Relaxed structures from a DFT study of Cl on O's site in free-standing monolayer BiOCl

They can include metastable forms and reference structures, such as a clean host or a free molecule. Learned potentials proposed many of the starting structures, and made any amorphous part.

A slab (Bi50Cl51O49, net moment 1 μB), relaxed in r2SCAN+rVV10:
150
Lattice="19.2536 0 0 0 19.2536 0 0 0 21" pbc="T T F"
Cl 1.96 1.923 6.743
Cl 3.888 3.887 8.805
Cl 3.876 19.211 8.82
Cl 15.437 0.048 8.924
Cl 19.238 0.011 8.878
Cl 11.555 3.845 8.93
Cl 15.419 3.794 8.914
Cl 19.232 3.843 8.859
Cl 7.763 3.883 8.899
Cl 7.721 7.728 8.924
Cl 11.56 7.706 8.938
Cl 15.388 7.708 8.929
Cl 19.214 7.739 8.92
Cl 3.865 7.751 8.908
Cl 3.843 11.556 8.94
Cl 7.701 11.557 8.94
Cl 11.558 11.558 8.945
Cl 15.393 11.557 8.941
Cl 19.244 11.553 8.94
Cl 3.856 15.356 8.919
Cl 7.717 15.378 8.931
Cl 11.567 15.403 8.945
Cl 15.402 15.403 8.94
Cl 19.218 15.368 8.934
Cl 7.761 19.214 8.903
Cl 11.559 19.25 8.934
Bi 1.991 1.932 9.197
Bi 5.822 1.924 10.294
Bi 9.622 1.923 10.32
Bi 13.433 1.927 10.328
Bi 17.206 1.926 10.301
Bi 1.917 5.788 10.303
Bi 5.81 5.81 10.298
Bi 9.627 5.774 10.317
Bi 13.459 5.781 10.334
Bi 17.291 5.81 10.319
Bi 1.923 9.625 10.318
Bi 5.769 9.632 10.318
Bi 9.623 9.629 10.33
Bi 13.472 9.63 10.329
Bi 17.326 9.632 10.321
Bi 1.925 13.478 10.323
Bi 5.77 13.469 10.321
Bi 9.624 13.477 10.334
Bi 13.472 13.473 10.333
Bi 17.323 13.47 10.324
Bi 1.917 17.315 10.321
Bi 5.807 17.295 10.309
Bi 9.626 17.329 10.323
Bi 13.461 17.327 10.343
Bi 17.295 17.296 10.335
O 3.941 1.922 11.467
O 1.902 3.895 11.485
O 5.805 3.872 11.509
O 17.293 3.86 11.543
O 3.86 5.789 11.51
O 3.854 17.318 11.525
O 1.879 19.203 11.517
O 5.805 19.231 11.517
O 13.471 0.002 11.594
O 17.331 0.007 11.56
O 7.698 1.924 11.575
O 11.54 1.924 11.594
O 15.391 1.922 11.569
O 13.469 3.848 11.586
O 9.624 3.856 11.581
O 7.707 5.798 11.571
O 11.553 5.778 11.594
O 15.391 5.789 11.583
O 19.225 5.782 11.553
O 1.912 7.688 11.577
O 5.783 7.705 11.576
O 9.632 7.709 11.592
O 13.469 7.701 11.593
O 17.312 7.705 11.583
O 3.845 9.617 11.586
O 7.701 9.634 11.59
O 11.552 9.632 11.6
O 15.393 9.628 11.598
O 19.247 9.624 11.587
O 1.923 11.549 11.589
O 17.323 11.549 11.599
O 5.765 11.551 11.595
O 9.626 11.554 11.603
O 13.474 11.552 11.6
O 3.846 13.485 11.594
O 7.699 13.472 11.593
O 11.555 13.477 11.603
O 15.394 13.476 11.604
O 19.248 13.47 11.593
O 1.912 15.408 11.591
O 5.777 15.398 11.585
O 9.632 15.395 11.601
O 13.477 15.407 11.601
O 17.314 15.391 11.594
O 7.706 17.304 11.578
O 11.555 17.325 11.599
O 15.406 17.324 11.594
O 19.226 17.303 11.584
O 9.625 19.247 11.585
Bi 3.784 0.088 12.696
Bi 0.058 3.839 12.741
Bi 3.784 3.773 12.687
Bi 7.668 3.857 12.842
Bi 3.854 7.669 12.832
Bi 3.86 15.424 12.837
Bi 0.064 19.183 12.808
Bi 7.667 19.248 12.848
Bi 15.418 0.006 12.867
Bi 11.54 3.855 12.857
Bi 15.416 3.86 12.863
Bi -0.001 7.689 12.852
Bi 7.702 7.704 12.86
Bi 11.543 7.707 12.862
Bi 15.394 7.709 12.862
Bi -0.001 11.539 12.856
Bi 3.845 11.546 12.854
Bi 15.399 11.548 12.863
Bi 7.697 11.551 12.858
Bi 11.55 11.551 12.866
Bi 7.703 15.4 12.867
Bi 11.542 15.397 12.868
Bi 15.39 15.391 12.866
Bi 19.248 15.373 12.864
Bi 11.541 19.251 12.862
Cl 1.937 1.933 14.172
Cl 5.808 1.925 14.198
Cl 9.612 1.927 14.226
Cl 13.486 1.921 14.228
Cl 17.284 1.936 14.213
Cl 17.337 5.745 14.203
Cl 1.87 5.75 14.198
Cl 5.781 5.783 14.194
Cl 9.62 5.78 14.236
Cl 13.481 5.77 14.243
Cl 1.915 9.605 14.231
Cl 5.762 9.616 14.234
Cl 17.326 9.617 14.245
Cl 1.917 13.486 14.24
Cl 5.76 13.488 14.238
Cl 5.781 17.323 14.201
Cl 9.622 17.322 14.242
Cl 13.491 17.338 14.247
Cl 1.84 17.372 14.232
Cl 17.362 17.37 14.225
Cl 9.625 9.629 14.252
Cl 13.476 9.624 14.254
Cl 9.626 13.478 14.255
Cl 13.481 13.483 14.257
Cl 17.327 13.477 14.253

A slab (Bi50Cl51O49, net moment 1 μB), relaxed in HSE06:
150
Lattice="19.2772 0 0 0 19.2772 0 0 0 21" pbc="T T F"
Cl 1.953 1.919 6.592
Cl 0.004 0.016 8.925
Cl 0.002 3.843 8.907
Cl 3.883 3.884 8.872
Cl 3.873 19.24 8.889
Bi 1.964 1.931 9.01
Cl 15.446 3.795 9.046
Cl 7.778 3.889 9.036
Cl 3.873 7.772 9.042
Cl 7.775 19.237 9.04
Cl 15.462 0.05 9.057
Cl 11.571 3.849 9.06
Cl 7.731 7.739 9.055
Cl 11.577 7.716 9.065
Cl 15.414 7.718 9.056
Cl 19.243 7.76 9.054
Cl 3.85 11.57 9.074
Cl 7.711 11.572 9.068
Cl 11.578 11.573 9.07
Cl 15.417 11.571 9.068
Cl 19.274 11.568 9.073
Cl 3.863 15.366 9.054
Cl 7.726 15.396 9.062
Cl 11.586 15.423 9.073
Cl 15.43 15.423 9.068
Cl 19.248 15.375 9.07
Cl 11.577 19.275 9.064
Bi 5.814 1.927 10.465
Bi 9.627 1.926 10.466
Bi 13.449 1.93 10.468
Bi 17.227 1.93 10.454
Bi 1.931 5.792 10.466
Bi 5.827 5.821 10.45
Bi 9.639 5.776 10.459
Bi 13.471 5.787 10.475
Bi 17.304 5.826 10.466
Bi 1.929 9.634 10.46
Bi 5.779 9.645 10.459
Bi 9.637 9.64 10.469
Bi 13.489 9.643 10.465
Bi 17.351 9.643 10.458
Bi 1.93 13.498 10.464
Bi 5.782 13.485 10.461
Bi 9.638 13.497 10.472
Bi 13.488 13.49 10.468
Bi 17.347 13.488 10.461
Bi 1.932 17.34 10.488
Bi 5.822 17.315 10.46
Bi 17.31 17.313 10.485
Bi 9.639 17.357 10.465
Bi 13.477 17.352 10.483
O 3.877 5.804 11.649
O 13.489 0.003 11.725
O 17.356 0.005 11.696
O 3.981 1.925 11.673
O 7.704 1.927 11.717
O 11.556 1.927 11.726
O 15.417 1.925 11.701
O 1.914 3.947 11.676
O 5.815 3.884 11.65
O 9.637 3.86 11.717
O 13.486 3.853 11.718
O 17.313 3.872 11.677
O 7.72 5.811 11.708
O 11.569 5.786 11.726
O 15.411 5.802 11.714
O 19.244 5.788 11.689
O 1.916 7.695 11.718
O 5.798 7.719 11.712
O 9.648 7.723 11.724
O 13.485 7.713 11.722
O 17.332 7.715 11.714
O 3.854 9.628 11.723
O 11.57 9.646 11.73
O 15.412 9.641 11.727
O 19.273 9.636 11.721
O 7.716 9.651 11.722
O 1.929 11.563 11.724
O 5.773 11.566 11.729
O 9.644 11.57 11.733
O 13.494 11.567 11.727
O 17.346 11.563 11.73
O 3.854 13.504 11.732
O 7.714 13.486 11.724
O 11.574 13.493 11.732
O 15.413 13.492 11.733
O 19.273 13.486 11.727
O 1.917 15.43 11.734
O 5.79 15.414 11.723
O 9.65 15.412 11.732
O 13.496 15.426 11.731
O 17.335 15.409 11.726
O 3.87 17.332 11.665
O 7.718 17.32 11.713
O 11.573 17.347 11.73
O 15.429 17.342 11.726
O 19.244 17.322 11.727
O 1.889 19.179 11.715
O 5.815 19.247 11.658
O 9.637 19.27 11.72
Bi 3.785 3.78 12.842
Bi 3.786 0.088 12.852
Bi 0.061 3.867 12.887
Bi 11.562 0 12.987
Bi 15.449 0.008 12.994
Bi 7.677 3.861 12.978
Bi 11.559 3.858 12.983
Bi 15.442 3.869 12.991
Bi 0 7.705 12.983
Bi 3.868 7.683 12.964
Bi 7.719 7.718 12.99
Bi 11.559 7.718 12.985
Bi 15.407 7.724 12.986
Bi 0 11.55 12.979
Bi 3.853 11.56 12.98
Bi 7.713 11.566 12.979
Bi 11.566 11.567 12.986
Bi 15.419 11.562 12.982
Bi 3.878 15.434 12.966
Bi 7.722 15.417 12.997
Bi 11.56 15.417 12.991
Bi 15.403 15.404 12.989
Bi 19.27 15.378 12.995
Bi 0.071 19.166 12.972
Bi 7.677 19.272 12.983
Cl 1.95 1.934 14.318
Cl 5.81 5.809 14.343
Cl 17.346 5.758 14.345
Cl 5.859 1.927 14.364
Cl 9.631 1.929 14.362
Cl 13.497 1.925 14.362
Cl 17.279 1.937 14.356
Cl 1.862 5.784 14.362
Cl 9.637 5.793 14.372
Cl 13.5 5.782 14.377
Cl 1.916 9.617 14.369
Cl 5.772 9.629 14.372
Cl 9.642 9.645 14.389
Cl 13.497 9.636 14.388
Cl 17.35 9.628 14.381
Cl 1.916 13.503 14.379
Cl 5.768 13.505 14.376
Cl 9.644 13.493 14.391
Cl 13.503 13.501 14.391
Cl 17.35 13.495 14.39
Cl 5.813 17.326 14.351
Cl 9.639 17.336 14.378
Cl 1.807 17.385 14.408
Cl 13.507 17.356 14.381
Cl 17.378 17.392 14.37

A slab (Bi50Cl51O49, charge +1), relaxed in HSE06:
150
Lattice="19.2772 0 0 0 19.2772 0 0 0 21" pbc="T T F"
Cl 3.848 0.341 7.228
Cl 15.43 0.339 7.233
Cl 0 15.259 7.409
Cl 7.717 0.034 7.512
Cl 11.561 0.034 7.512
Cl 3.796 3.891 7.532
Cl 7.711 3.871 7.533
Cl 11.567 3.87 7.533
Cl 15.481 3.89 7.533
Cl 3.878 11.543 7.537
Cl 7.72 11.525 7.53
Cl 11.558 11.525 7.53
Cl 15.399 11.544 7.537
Cl 0 11.558 7.547
Cl 3.933 15.34 7.488
Cl 15.345 15.341 7.489
Cl 7.716 15.419 7.508
Cl 11.562 15.419 7.508
Cl 0 19.275 7.507
Cl 0 3.944 7.614
Cl 0 7.703 7.601
Cl 3.845 7.694 7.582
Cl 7.693 7.688 7.555
Cl 11.584 7.688 7.555
Cl 15.433 7.694 7.582
Bi 2.203 1.798 8.727
Bi 17.076 1.799 8.731
Bi 1.87 17.328 8.846
Bi 17.408 17.33 8.847
Bi 9.639 1.932 8.925
Bi 5.88 1.96 8.896
Bi 13.398 1.96 8.897
Bi 1.928 9.615 8.939
Bi 5.781 9.628 8.933
Bi 9.639 9.618 8.94
Bi 13.497 9.628 8.934
Bi 17.35 9.616 8.939
Bi 5.794 13.446 8.883
Bi 13.484 13.447 8.883
Bi 1.929 13.487 8.88
Bi 9.639 13.461 8.918
Bi 17.349 13.488 8.88
Bi 5.829 17.269 8.89
Bi 9.639 17.346 8.9
Bi 13.449 17.269 8.891
Bi 1.896 5.719 8.986
Bi 17.382 5.719 8.986
Bi 5.797 5.816 8.953
Bi 9.639 5.781 8.957
Bi 13.481 5.816 8.953
O 2.259 19.223 9.853
O 17.02 19.223 9.858
O 0.001 17.2 9.957
O 5.766 0.001 10.102
O 13.511 0.001 10.104
O 3.881 1.997 10.117
O 15.396 1.997 10.12
O 0 13.525 10.144
O 5.819 15.386 10.145
O 13.459 15.386 10.146
O 7.697 17.335 10.142
O 11.58 17.335 10.143
O 7.721 1.929 10.179
O 11.557 1.929 10.18
O 5.8 3.87 10.204
O 9.639 3.859 10.196
O 13.477 3.87 10.204
O 3.848 5.747 10.229
O 15.43 5.747 10.229
O 7.71 5.793 10.208
O 11.567 5.793 10.208
O 1.93 7.734 10.236
O 5.768 7.7 10.212
O 9.639 7.704 10.22
O 13.51 7.701 10.212
O 17.348 7.735 10.236
O 3.859 9.638 10.206
O 7.708 9.616 10.199
O 11.57 9.616 10.199
O 15.419 9.639 10.206
O 0 9.664 10.2
O 9.639 11.538 10.181
O 1.934 11.582 10.181
O 5.795 11.551 10.182
O 13.483 11.551 10.183
O 17.343 11.582 10.181
O 3.888 13.488 10.16
O 7.734 13.471 10.177
O 11.543 13.471 10.178
O 15.39 13.488 10.16
O 1.966 15.418 10.159
O 9.639 15.422 10.157
O 17.312 15.418 10.16
O 3.926 17.27 10.158
O 15.352 17.271 10.159
O 9.639 19.264 10.164
O 1.834 3.844 10.299
O 17.444 3.843 10.299
O 0 5.843 10.299
Cl 0.004 1.169 11.188
Bi 0 15.504 11.331
Bi 3.882 19.19 11.296
Bi 15.395 19.19 11.298
Bi 3.878 3.87 11.417
Bi 15.399 3.87 11.418
Bi 0 11.648 11.433
Bi 3.845 11.573 11.443
Bi 7.707 11.553 11.443
Bi 11.571 11.553 11.443
Bi 15.433 11.573 11.443
Bi 3.892 15.373 11.389
Bi 7.727 15.39 11.428
Bi 11.55 15.39 11.428
Bi 15.386 15.373 11.39
Bi 7.707 19.264 11.43
Bi 11.571 19.264 11.431
Bi 7.71 3.862 11.478
Bi 11.568 3.862 11.478
Bi 3.844 7.739 11.468
Bi 7.715 7.715 11.475
Bi 11.563 7.715 11.475
Bi 15.433 7.739 11.469
Bi 0 7.836 11.497
Bi 0.001 4.113 11.612
Cl 5.831 1.919 12.797
Cl 9.638 1.874 12.815
Cl 13.445 1.919 12.798
Cl 5.777 9.635 12.847
Cl 13.501 9.635 12.847
Cl 1.938 13.495 12.813
Cl 5.812 13.5 12.821
Cl 9.639 13.507 12.829
Cl 13.465 13.5 12.821
Cl 17.34 13.495 12.813
Cl 5.804 17.358 12.797
Cl 9.638 17.368 12.794
Cl 13.472 17.357 12.798
Cl 5.78 5.741 12.853
Cl 13.497 5.741 12.853
Cl 1.889 5.819 12.929
Cl 9.638 5.775 12.859
Cl 17.387 5.818 12.929
Cl 9.639 9.622 12.85
Cl 1.944 9.676 12.861
Cl 17.333 9.676 12.861
Cl 1.838 17.542 12.861
Cl 17.438 17.541 12.863
Bi 0.001 0.348 13.576
Cl 1.943 2.025 13.772
Cl 17.33 2.019 13.761

A slab (Bi50Cl51O49, net moment 1 μB), relaxed in HSE06:
150
Lattice="19.2772 0 0 0 19.2772 0 0 0 21" pbc="T T F"
Cl 15.392 0.201 7.278
Cl 3.807 3.787 7.435
Cl 7.738 0.031 7.512
Cl 11.558 0.021 7.494
Cl 7.714 3.854 7.517
Cl 11.552 3.877 7.486
Cl 15.44 3.918 7.508
Cl 3.852 7.749 7.549
Cl 7.676 7.715 7.53
Cl 11.556 7.72 7.509
Cl 15.464 7.728 7.531
Cl 11.551 11.522 7.496
Cl 15.437 11.527 7.514
Cl 7.691 11.566 7.523
Cl 0.042 15.347 7.542
Cl 15.358 15.311 7.485
Cl 7.725 15.397 7.529
Cl 11.561 15.406 7.49
Cl 19.14 19.212 7.509
Cl 3.871 0.002 7.613
Cl 0.141 3.815 7.571
Cl 0.041 7.749 7.569
Cl 0.052 11.583 7.563
Cl 3.84 11.609 7.566
Cl 3.871 15.437 7.609
Bi 17.114 1.721 8.712
Bi 2.144 2.187 8.78
Bi 9.648 1.943 8.902
Bi 13.417 1.97 8.888
Bi 9.645 5.794 8.922
Bi 13.501 5.799 8.922
Bi 9.639 9.63 8.919
Bi 13.484 9.631 8.909
Bi 17.357 9.631 8.939
Bi 5.791 9.651 8.949
Bi 5.809 13.488 8.945
Bi 9.642 13.47 8.91
Bi 13.488 13.454 8.884
Bi 17.329 13.474 8.917
Bi 9.646 17.338 8.901
Bi 13.471 17.289 8.905
Bi 17.394 17.315 8.89
Bi 5.876 1.897 8.954
Bi 5.807 5.811 8.978
Bi 17.343 5.783 8.991
Bi 1.932 5.865 9.005
Bi 1.951 9.68 8.953
Bi 1.939 13.53 8.975
Bi 5.794 17.334 8.961
Bi 1.9 17.36 9.142
O 17.032 19.215 9.923
O 13.511 0.006 10.112
O 15.389 1.993 10.122
O 13.45 3.883 10.143
O 13.448 15.374 10.13
O 19.155 17.235 10.15
O 11.59 17.337 10.148
O 5.888 0.013 10.189
O 3.867 1.883 10.203
O 7.762 1.942 10.187
O 11.565 1.937 10.163
O 5.8 3.846 10.187
O 2.023 3.877 10.154
O 9.654 3.879 10.164
O 3.875 5.834 10.217
O 7.707 5.799 10.189
O 11.562 5.818 10.17
O 15.415 5.825 10.168
O 5.799 7.725 10.205
O 9.625 7.715 10.187
O 13.496 7.725 10.189
O 17.375 7.718 10.223
O 1.941 7.76 10.242
O 7.708 9.646 10.197
O 11.557 9.622 10.162
O 15.429 9.624 10.181
O 0.012 9.668 10.216
O 3.877 9.658 10.223
O 9.638 11.544 10.176
O 13.483 11.527 10.17
O 1.951 11.589 10.226
O 5.791 11.582 10.211
O 17.349 11.57 10.198
O 15.379 13.446 10.155
O 0.004 13.499 10.194
O 3.882 13.526 10.244
O 7.747 13.477 10.187
O 11.556 13.453 10.17
O 17.283 15.348 10.208
O 5.841 15.386 10.229
O 9.668 15.409 10.156
O 7.759 17.328 10.195
O 15.338 17.26 10.188
O 9.667 19.269 10.153
O 17.375 3.972 10.302
O 0.043 5.824 10.274
O 1.947 15.482 10.324
O 4.013 17.319 10.278
Cl 0.025 1.622 10.426
O 1.988 18.825 10.761
Bi 15.43 3.803 11.443
Bi 7.72 3.862 11.449
Bi 11.574 3.877 11.434
Bi 11.561 7.712 11.448
Bi 15.391 7.729 11.434
Bi 11.57 11.551 11.431
Bi 15.412 11.563 11.436
Bi 11.568 15.388 11.421
Bi 15.372 15.395 11.43
Bi 15.415 19.224 11.357
Bi 11.601 19.27 11.412
Bi 3.848 3.829 11.491
Bi 3.89 7.721 11.482
Bi 7.732 7.724 11.468
Bi 0.017 7.813 11.491
Bi 0.001 11.601 11.472
Bi 3.867 11.571 11.484
Bi 7.732 11.561 11.451
Bi 3.96 15.389 11.494
Bi 7.768 15.412 11.456
Bi 19.179 15.398 11.463
Bi 7.798 19.257 11.453
Bi 4.012 0.004 11.565
Bi 19.122 4.066 11.645
Bi 0.561 18.56 12.363
Cl 9.686 1.926 12.825
Cl 13.459 1.95 12.795
Cl 9.646 5.804 12.845
Cl 13.462 5.814 12.839
Cl 13.496 9.619 12.845
Cl 13.449 13.448 12.838
Cl 13.442 17.335 12.816
Cl 9.701 17.353 12.829
Cl 5.913 1.98 12.868
Cl 17.193 2.141 12.924
Cl 1.969 5.795 12.885
Cl 5.818 5.803 12.859
Cl 9.635 9.631 12.855
Cl 1.931 9.676 12.886
Cl 5.803 9.653 12.872
Cl 17.361 9.652 12.864
Cl 17.305 13.44 12.872
Cl 1.922 13.497 12.881
Cl 5.824 13.506 12.886
Cl 9.67 13.479 12.85
Cl 5.971 17.334 12.895
Cl 17.127 17.262 12.923
Cl 2.241 1.987 13
Cl 17.434 5.793 12.964
Cl 2.562 17.626 13.722

A slab (Bi50Cl51O49, net moment 1 μB), relaxed in HSE06:
150
Lattice="19.2772 0 0 0 19.2772 0 0 0 21" pbc="T T F"
Cl 15.384 0.066 7.638
Cl 3.894 3.79 7.637
Cl 7.737 0.005 7.815
Cl 11.552 0.005 7.825
Cl 0.157 3.905 7.802
Cl 7.724 3.852 7.825
Cl 11.54 3.851 7.815
Cl 15.4 3.892 7.815
Cl 7.7 7.714 7.831
Cl 11.553 7.727 7.831
Cl 3.872 7.759 7.837
Cl 3.849 11.584 7.842
Cl 7.711 11.577 7.83
Cl 11.567 11.556 7.83
Cl 15.428 11.551 7.842
Cl 7.724 15.406 7.831
Cl 11.578 15.419 7.832
Cl 15.404 15.372 7.839
Cl 3.876 19.239 7.816
Cl 19.124 19.224 7.805
Cl 15.422 7.724 7.851
Cl -0.001 7.751 7.869
Cl 0.001 11.567 7.858
Cl 0.002 15.382 7.871
Cl 3.854 15.41 7.853
Bi 17.045 1.679 8.948
Bi 2.23 2.179 8.948
Bi 5.897 1.892 9.219
Bi 9.639 1.928 9.234
Bi 13.38 1.965 9.22
Bi 9.636 5.793 9.241
Bi 13.474 5.815 9.234
Bi 9.636 9.646 9.24
Bi 13.47 9.649 9.232
Bi 17.341 9.628 9.243
Bi 1.955 9.666 9.234
Bi 5.794 9.658 9.236
Bi 1.937 13.504 9.244
Bi 5.808 13.484 9.233
Bi 9.642 13.488 9.24
Bi 13.484 13.475 9.236
Bi 17.323 13.467 9.235
Bi 5.804 17.319 9.234
Bi 9.642 17.34 9.241
Bi 1.906 5.844 9.27
Bi 5.817 5.835 9.253
Bi 17.328 5.795 9.307
Bi 1.948 17.339 9.308
Bi 13.461 17.299 9.254
Bi 17.374 17.292 9.271
O 2.13 3.879 10.321
O 17.146 19.254 10.32
O 3.894 1.881 10.424
O 15.384 1.975 10.424
O 13.502 0.001 10.463
Cl 0 1.928 10.497
O 7.728 1.929 10.495
O 11.549 1.927 10.496
O 5.775 3.856 10.461
O 9.635 3.867 10.492
O 13.439 3.868 10.465
O 3.891 5.841 10.51
O 7.702 5.795 10.494
O 11.55 5.806 10.5
O 15.364 5.819 10.49
O 5.806 7.735 10.495
O 9.625 7.719 10.498
O 13.471 7.734 10.505
O 17.35 7.703 10.538
O 1.941 7.766 10.535
O 11.552 9.642 10.495
O 15.411 9.629 10.506
O 0 9.656 10.505
O 3.878 9.656 10.501
O 7.714 9.653 10.505
O 1.939 11.571 10.51
O 5.791 11.58 10.502
O 9.639 11.566 10.501
O 13.486 11.552 10.503
O 17.339 11.562 10.51
O 0.001 13.477 10.506
O 3.867 13.503 10.507
O 7.725 13.49 10.495
O 11.563 13.479 10.506
O 15.4 13.477 10.501
O 1.927 15.431 10.54
O 5.806 15.399 10.506
O 9.652 15.413 10.499
O 13.471 15.398 10.496
O 17.337 15.367 10.536
O 3.914 17.314 10.49
O 7.728 17.327 10.5
O 11.575 17.338 10.495
O 15.386 17.292 10.511
O 5.839 19.265 10.464
O 9.643 19.267 10.491
O 0.048 5.822 10.575
O 19.23 17.312 10.576
O 17.327 4.059 10.678
O 1.951 19.074 10.681
Bi 3.915 0.022 11.729
Bi 15.366 3.833 11.73
Bi 3.867 3.878 11.692
Bi 15.371 7.744 11.747
Bi 3.906 15.389 11.748
Bi 15.412 19.256 11.693
Bi 7.702 3.865 11.757
Bi 11.541 3.883 11.767
Bi 3.887 7.732 11.767
Bi 7.722 7.735 11.768
Bi 11.548 7.722 11.765
Bi 0.036 7.826 11.781
Bi 0 11.567 11.767
Bi 3.865 11.57 11.761
Bi 7.718 11.57 11.761
Bi 11.56 11.563 11.761
Bi 15.413 11.563 11.76
Bi 19.242 15.309 11.781
Bi 7.73 15.412 11.766
Bi 11.556 15.398 11.769
Bi 15.392 15.401 11.767
Bi 7.738 19.25 11.766
Bi 11.577 19.269 11.758
Bi 19.031 4.159 12.049
Bi 0.25 18.977 12.052
Cl 5.825 1.929 13.13
Cl 9.638 1.928 13.143
Cl 13.453 1.925 13.13
Cl 5.797 5.781 13.149
Cl 13.479 17.35 13.149
Cl 1.977 1.771 13.197
Cl 17.298 2.078 13.194
Cl 1.965 5.802 13.186
Cl 9.622 5.777 13.159
Cl 13.445 5.799 13.163
Cl 9.628 9.638 13.171
Cl 13.491 9.627 13.169
Cl 1.923 9.664 13.186
Cl 5.8 9.651 13.17
Cl 17.355 9.651 13.176
Cl 1.923 13.48 13.177
Cl 5.787 13.505 13.169
Cl 9.649 13.494 13.171
Cl 13.478 13.481 13.17
Cl 17.353 13.468 13.185
Cl 5.832 17.334 13.163
Cl 17.309 17.326 13.185
Cl 9.654 17.356 13.159
Cl 17.416 5.818 13.361
Cl 1.86 17.311 13.363

A slab (Bi50Cl51O49, charge -1, net moment 2 μB), relaxed in HSE06:
150
Lattice="19.2772 0 0 0 19.2772 0 0 0 21" pbc="T T F"
Cl 3.916 0.202 7.442
Cl 15.36 0.203 7.444
Cl 0.002 15.269 7.523
Cl 7.717 0.033 7.622
Cl 11.56 0.033 7.621
Cl 3.846 3.89 7.627
Cl 7.712 3.864 7.629
Cl 11.564 3.864 7.629
Cl 15.43 3.889 7.627
Cl 3.864 7.711 7.643
Cl 7.707 7.699 7.631
Cl 11.57 7.699 7.631
Cl 15.412 7.714 7.643
Cl 3.877 11.549 7.616
Cl 7.723 11.54 7.611
Cl 11.553 11.541 7.611
Cl 0.001 11.558 7.626
Cl 15.401 11.551 7.616
Cl 3.927 15.352 7.591
Cl 7.719 15.424 7.607
Cl 11.559 15.424 7.607
Cl 15.35 15.354 7.593
Cl -0.001 19.23 7.574
Cl -0.001 3.932 7.683
Cl 0.001 7.726 7.652
Bi 2.141 1.822 8.919
Bi 17.137 1.83 8.926
Bi 5.849 1.947 9.025
Bi 13.429 1.947 9.026
Bi 1.931 9.633 9.036
Bi 5.789 9.636 9.039
Bi 9.639 9.628 9.046
Bi 13.489 9.636 9.038
Bi 17.346 9.632 9.035
Bi 1.934 13.503 9.001
Bi 5.798 13.465 9.005
Bi 9.639 13.476 9.033
Bi 13.48 13.466 9.005
Bi 17.345 13.504 9.001
Bi 5.801 17.299 9.023
Bi 13.477 17.301 9.024
Bi 1.874 17.353 9.001
Bi 9.639 17.352 9.032
Bi 17.409 17.359 9.004
Bi 9.639 1.93 9.053
Bi 1.92 5.749 9.065
Bi 17.36 5.748 9.064
Bi 5.801 5.809 9.056
Bi 9.639 5.782 9.067
Bi 13.478 5.809 9.057
O 2.233 19.223 10.044
O 17.045 19.226 10.049
O 0.003 17.208 10.125
O 5.764 0.003 10.253
O 13.512 0.003 10.253
O 7.717 1.93 10.304
O 11.56 1.93 10.304
O 3.874 1.989 10.276
O 15.401 1.988 10.278
O 5.797 3.877 10.313
O 9.639 3.859 10.311
O 13.481 3.877 10.314
O -0.002 5.839 10.344
O 3.869 5.782 10.32
O 7.714 5.793 10.315
O 11.564 5.794 10.315
O 15.409 5.782 10.32
O 1.933 7.732 10.32
O 5.782 7.715 10.311
O 9.639 7.71 10.317
O 13.495 7.716 10.31
O 17.344 7.734 10.319
O 3.861 9.642 10.299
O 7.714 9.628 10.301
O 11.564 9.628 10.301
O 15.417 9.643 10.298
O 0 9.661 10.291
O 1.934 11.579 10.284
O 5.796 11.555 10.29
O 9.639 11.55 10.288
O 13.481 11.556 10.29
O 17.344 11.579 10.283
O 0 13.521 10.257
O 3.887 13.485 10.273
O 7.731 13.478 10.289
O 11.547 13.478 10.289
O 15.391 13.486 10.272
O 1.967 15.405 10.291
O 5.816 15.388 10.269
O 9.639 15.426 10.276
O 13.462 15.389 10.269
O 17.312 15.407 10.291
O 3.92 17.27 10.299
O 7.698 17.344 10.274
O 11.579 17.344 10.274
O 15.358 17.272 10.301
O 9.638 19.271 10.294
O 1.901 3.902 10.368
O 17.374 3.896 10.363
Cl 0.002 1.574 10.633
Bi 3.873 3.89 11.531
Bi 15.407 3.891 11.532
Bi 0 11.63 11.535
Bi 3.848 11.574 11.542
Bi 7.71 11.561 11.547
Bi 11.568 11.561 11.547
Bi 15.429 11.574 11.541
Bi 3.89 15.377 11.516
Bi 7.722 15.404 11.541
Bi 11.557 15.404 11.541
Bi 15.391 15.378 11.516
Bi 0.001 15.479 11.457
Bi 3.868 19.213 11.454
Bi 15.409 19.214 11.457
Bi 7.709 3.861 11.581
Bi 11.571 3.861 11.581
Bi 3.854 7.74 11.557
Bi 7.715 7.719 11.572
Bi 11.563 7.719 11.572
Bi 15.425 7.739 11.557
Bi -0.001 7.814 11.568
Bi 7.704 19.268 11.554
Bi 11.574 19.268 11.555
Bi 0.005 4.083 11.655
Cl 9.639 17.363 12.947
Cl 5.833 1.93 12.951
Cl 9.638 1.895 12.963
Cl 13.441 1.928 12.952
Cl 1.903 5.822 13.034
Cl 5.792 5.776 12.986
Cl 9.638 5.785 12.99
Cl 13.484 5.777 12.985
Cl 17.369 5.823 13.03
Cl 5.782 9.639 12.976
Cl 9.639 9.631 12.981
Cl 13.495 9.64 12.975
Cl 1.931 9.666 12.976
Cl 17.345 9.666 12.976
Cl 1.938 13.462 12.954
Cl 5.814 13.484 12.962
Cl 9.639 13.5 12.966
Cl 13.463 13.484 12.961
Cl 17.338 13.463 12.953
Cl 5.827 17.336 12.956
Cl 13.45 17.338 12.956
Cl 1.947 17.347 13.119
Cl 17.334 17.348 13.109
Cl 1.939 1.913 13.438
Cl 17.331 1.901 13.433
Bi 0.004 0.067 13.558
